Relaxed structures: TlHBr2

In TlHBr2, every Tl atom was replaced by Ag, In or Cs. Each began in the structure of TlHBr2, and the atoms and the lattice relaxed within its symmetry.

TlHBr2 (I4/mcm), relaxed in LDA (GPAW):
{"group": "I4/mcm", "cell": {"a": 7.222, "c": 7.583}, "sites": [["Br", "8h", 0.1666, 0.3334, 0], ["H", "4d", 0, 0.5, 0], ["Tl", "4a", 0, 0, 0.25]]}

TlHBr2 (I4/mcm), relaxed in SG4 (VASP):
{"group": "I4/mcm", "cell": {"a": 7.366, "c": 7.993}, "sites": [["Br", "8h", 0.1635, 0.3365, 0], ["H", "4d", 0, 0.5, 0], ["Tl", "4a", 0, 0, 0.25]]}

TlHBr2 (I4/mcm), relaxed in WC (SIESTA):
{"group": "I4/mcm", "cell": {"a": 7.305, "c": 8.065}, "sites": [["Br", "8h", 0.1662, 0.3338, 0], ["H", "4d", 0, 0.5, 0], ["Tl", "4a", 0, 0, 0.25]]}

AgHBr2 (I4/mcm), unstable to distortion according to a learned potential, relaxed in PBEsol (VASP):
{"group": "I4/mcm", "cell": {"a": 6.876, "c": 6.603}, "sites": [["Ag", "4a", 0, 0, 0.25], ["Br", "8h", 0.1748, 0.3252, 0], ["H", "4d", 0, 0.5, 0]]}

AgHBr2 (I4/mcm), unstable to distortion according to a learned potential, relaxed in r2SCAN (VASP):
{"group": "I4/mcm", "cell": {"a": 6.985, "c": 6.773}, "sites": [["Ag", "4a", 0, 0, 0.25], ["Br", "8h", 0.1717, 0.3283, 0], ["H", "4d", 0, 0.5, 0]]}

AgHBr2 (I4/mcm), unstable to distortion according to a learned potential, relaxed in LDA (GPAW):
{"group": "I4/mcm", "cell": {"a": 6.792, "c": 6.449}, "sites": [["Ag", "4a", 0, 0, 0.25], ["Br", "8h", 0.1764, 0.3236, 0], ["H", "4d", 0, 0.5, 0]]}

AgHBr2 (I4/mcm), unstable to distortion according to a learned potential, relaxed in SG4 (VASP):
{"group": "I4/mcm", "cell": {"a": 6.883, "c": 6.588}, "sites": [["Ag", "4a", 0, 0, 0.25], ["Br", "8h", 0.1743, 0.3257, 0], ["H", "4d", 0, 0.5, 0]]}

AgHBr2 (I4/mcm), unstable to distortion according to a learned potential, relaxed in WC (SIESTA):
{"group": "I4/mcm", "cell": {"a": 6.912, "c": 6.573}, "sites": [["Ag", "4a", 0, 0, 0.25], ["Br", "8h", 0.1747, 0.3253, 0], ["H", "4d", 0, 0.5, 0]]}

InHBr2 (I4/mcm), relaxed in HSE06 (VASP):
{"group": "I4/mcm", "cell": {"a": 7.505, "c": 8.146}, "sites": [["Br", "8h", 0.16, 0.34, 0], ["H", "4d", 0, 0.5, 0], ["In", "4a", 0, 0, 0.25]]}

InHBr2 (I4/mcm), relaxed in PBEsol (VASP):
{"group": "I4/mcm", "cell": {"a": 7.395, "c": 7.555}, "sites": [["Br", "8h", 0.1631, 0.3369, 0], ["H", "4d", 0, 0.5, 0], ["In", "4a", 0, 0, 0.25]]}

InHBr2 (I4/mcm), relaxed in r2SCAN (VASP):
{"group": "I4/mcm", "cell": {"a": 7.508, "c": 7.785}, "sites": [["Br", "8h", 0.1603, 0.3397, 0], ["H", "4d", 0, 0.5, 0], ["In", "4a", 0, 0, 0.25]]}

InHBr2 (I4/mcm), relaxed in LDA (GPAW) (doubtful: it relaxed to a cell whose proportions differ from the given one's by over 8%):
{"group": "I4/mcm", "cell": {"a": 7.353, "c": 7.045}, "sites": [["Br", "8h", 0.1635, 0.3365, 0], ["H", "4d", 0, 0.5, 0], ["In", "4a", 0, 0, 0.25]]}

InHBr2 (I4/mcm), relaxed in SG4 (VASP) (doubtful: it relaxed to a cell whose proportions differ from the given one's by over 8%):
{"group": "I4/mcm", "cell": {"a": 7.452, "c": 7.437}, "sites": [["Br", "8h", 0.1616, 0.3384, 0], ["H", "4d", 0, 0.5, 0], ["In", "4a", 0, 0, 0.25]]}

InHBr2 (I4/mcm), relaxed in WC (SIESTA):
{"group": "I4/mcm", "cell": {"a": 7.343, "c": 7.784}, "sites": [["Br", "8h", 0.1654, 0.3346, 0], ["H", "4d", 0, 0.5, 0], ["In", "4a", 0, 0, 0.25]]}

CsHBr2 (I4/mcm), relaxed in PBEsol (VASP):
{"group": "I4/mcm", "cell": {"a": 7.622, "c": 9.233}, "sites": [["Br", "8h", 0.1584, 0.3416, 0], ["Cs", "4a", 0, 0, 0.25], ["H", "4d", 0, 0.5, 0]]}

CsHBr2 (I4/mcm), relaxed in LDA (GPAW):
{"group": "I4/mcm", "cell": {"a": 7.424, "c": 8.957}, "sites": [["Br", "8h", 0.1622, 0.3378, 0], ["Cs", "4a", 0, 0, 0.25], ["H", "4d", 0, 0.5, 0]]}

CsHBr2 (I4/mcm), relaxed in SG4 (VASP):
{"group": "I4/mcm", "cell": {"a": 7.715, "c": 9.379}, "sites": [["Br", "8h", 0.1563, 0.3437, 0], ["Cs", "4a", 0, 0, 0.25], ["H", "4d", 0, 0.5, 0]]}

CsHBr2 (I4/mcm), relaxed in WC (SIESTA):
{"group": "I4/mcm", "cell": {"a": 7.535, "c": 9.359}, "sites": [["Br", "8h", 0.1612, 0.3388, 0], ["Cs", "4a", 0, 0, 0.25], ["H", "4d", 0, 0.5, 0]]}

CsHBr2 (I4/mcm), held on the lattice of TlHBr2, relaxed in HSE06 (VASP):
{"group": "I4/mcm", "cell": {"a": 7.495, "c": 8.375}, "sites": [["Br", "8h", 0.1585, 0.3415, 0], ["Cs", "4a", 0, 0, 0.25], ["H", "4d", 0, 0.5, 0]]}

CsHBr2 (I4/mcm), held on the lattice of TlHBr2, relaxed in PBEsol (VASP):
{"group": "I4/mcm", "cell": {"a": 7.332, "c": 7.934}, "sites": [["Br", "8h", 0.1621, 0.3379, 0], ["Cs", "4a", 0, 0, 0.25], ["H", "4d", 0, 0.5, 0]]}

CsHBr2 (I4/mcm), held on the lattice of TlHBr2, relaxed in r2SCAN (VASP):
{"group": "I4/mcm", "cell": {"a": 7.468, "c": 8.04}, "sites": [["Br", "8h", 0.1589, 0.3411, 0], ["Cs", "4a", 0, 0, 0.25], ["H", "4d", 0, 0.5, 0]]}

CsHBr2 (I4/mcm), held on the lattice of TlHBr2, relaxed in LDA (GPAW):
{"group": "I4/mcm", "cell": {"a": 7.223, "c": 7.581}, "sites": [["Br", "8h", 0.1635, 0.3365, 0], ["Cs", "4a", 0, 0, 0.25], ["H", "4d", 0, 0.5, 0]]}

CsHBr2 (I4/mcm), held on the lattice of TlHBr2, relaxed in SG4 (VASP):
{"group": "I4/mcm", "cell": {"a": 7.366, "c": 7.993}, "sites": [["Br", "8h", 0.1612, 0.3388, 0], ["Cs", "4a", 0, 0, 0.25], ["H", "4d", 0, 0.5, 0]]}

CsHBr2 (I4/mcm), held on the lattice of TlHBr2, relaxed in WC (SIESTA):
{"group": "I4/mcm", "cell": {"a": 7.305, "c": 8.065}, "sites": [["Br", "8h", 0.1639, 0.3361, 0], ["Cs", "4a", 0, 0, 0.25], ["H", "4d", 0, 0.5, 0]]}
